Relaxed structures: P-3m1 SnS2(0001) on R-3m Bi2Te2Se(0001)

4 cells of SnS2(0001) on 3 of Bi2Te2Se(0001), with [2-1-10] along [10-10]; the film is strained by +1.8% and +1.8% in the plane and −1.3% along its normal. The learned potential PET-MAD placed the film on the substrate, for up to three pairs of terminations. DFT then relaxed up to 6 Å on each side of the interface, with the rest of the substrate held and the rest of the film rigid, and the same atoms of each slab alone.

The strained slab of P-3m1 SnS2(0001) alone (32 S and 16 Sn atoms), relaxed in r2SCAN+rVV10:
48
Lattice="0 7.4588 0 -6.4595 -3.7294 0 0 0 33.6" pbc="T T F"
S -5.54 -0.502 6.586
S -2.312 1.361 6.587
S -5.541 3.226 6.587
S -2.312 5.09 6.587
Sn -3.387 -0.504 8.027
Sn -0.157 1.362 8.027
Sn -3.386 3.225 8.028
Sn -0.156 5.091 8.027
S -4.464 -2.369 9.468
S -1.234 -0.504 9.468
S -4.463 1.359 9.469
S -1.233 3.225 9.467
S -5.541 -0.509 12.435
S -2.312 1.356 12.435
S -5.541 3.221 12.435
S -2.312 5.085 12.435
Sn -3.39 -0.509 13.876
Sn -0.16 1.356 13.876
Sn -3.39 3.221 13.876
Sn -0.16 5.085 13.876
S -4.467 -2.373 15.316
S -1.237 -0.508 15.316
S -4.467 1.357 15.316
S -1.237 3.221 15.316
S -5.541 -0.509 18.285
S -2.312 1.356 18.285
S -5.541 3.221 18.285
S -2.312 5.085 18.285
Sn -3.39 -0.509 19.726
Sn -0.16 1.356 19.726
Sn -3.39 3.221 19.726
Sn -0.16 5.085 19.726
S -4.467 -2.373 21.166
S -1.237 -0.508 21.166
S -4.467 1.357 21.166
S -1.237 3.221 21.166
S -5.543 -0.505 24.133
S -2.314 1.359 24.133
S -5.543 3.224 24.133
S -2.314 5.089 24.133
Sn -3.39 -0.505 25.574
Sn -0.16 1.359 25.574
Sn -3.39 3.224 25.574
Sn -0.16 5.089 25.574
S -4.467 -2.37 27.014
S -1.237 -0.505 27.014
S -4.467 1.359 27.014
S -1.237 3.224 27.014
